Relaxed crystal structures

LiTl2ScF6 (P-3m1), relaxed in r2SCAN:
{"group": "P-3m1", "cell": {"a": 5.962, "c": 5.217}, "sites": [["Tl", "2d", "1/3", "2/3", 0.656], ["Li", "1b", 0, 0, 0.5], ["Sc", "1a", 0, 0, 0], ["F", "6i", 0.1488, 0.8512, 0.2508]]}

KTl2ScF6 (R-3), relaxed in r2SCAN:
{"group": "R-3", "cell": {"a": 6.519, "c": 14.783}, "sites": [["K", "3a", 0, 0, 0], ["Tl", "6c", 0, 0, 0.2589], ["Sc", "3b", 0, 0, 0.5], ["F", "18f", 0.0589, 0.4535, 0.248]]}

KTl2ScF6 (I4/m), relaxed in r2SCAN:
{"group": "I4/m", "cell": {"a": 6.265, "c": 9.166}, "sites": [["Tl", "4d", 0, 0.5, 0.25], ["K", "2b", 0, 0, 0.5], ["Sc", "2a", 0, 0, 0], ["F", "4e", 0, 0, 0.2206], ["F", "8h", 0.1506, 0.2851, 0]]}

Cs2TlScF6 (I4/m), relaxed in r2SCAN:
{"group": "I4/m", "cell": {"a": 6.598, "c": 9.429}, "sites": [["Cs", "4d", 0, 0.5, 0.25], ["Tl", "2b", 0, 0, 0.5], ["Sc", "2a", 0, 0, 0], ["F", "4e", 0, 0, 0.2145], ["F", "8h", 0.1818, 0.2464, 0]]}

Cs2TlScF6 (P21/c), relaxed in r2SCAN:
{"group": "P2_1/n", "cell": {"a": 6.65, "b": 6.595, "c": 9.368, "beta": 89.93}, "sites": [["Cs", "4e", 0.5004, 0.9941, 0.2504], ["Tl", "2d", 0, 0, 0.5], ["Sc", "2a", 0, 0, 0], ["F", "4e", 0.0331, 0.0017, 0.2144], ["F", "4e", 0.771, 0.1998, 0.0173], ["F", "4e", 0.1971, 0.2319, 0.9836]]}

Cs2TlScF6 (R3), relaxed in r2SCAN:
{"group": "R3", "cell": {"a": 6.955, "c": 15.345}, "sites": [["Cs", "3a", 0, 0, 0], ["Cs", "3a", 0, 0, 0.7433], ["Tl", "3a", 0, 0, 0.2681], ["Sc", "3a", 0, 0, 0.4946], ["F", "9b", 0.0767, 0.4448, 0.234], ["F", "9b", 0.9097, 0.5411, 0.744]]}
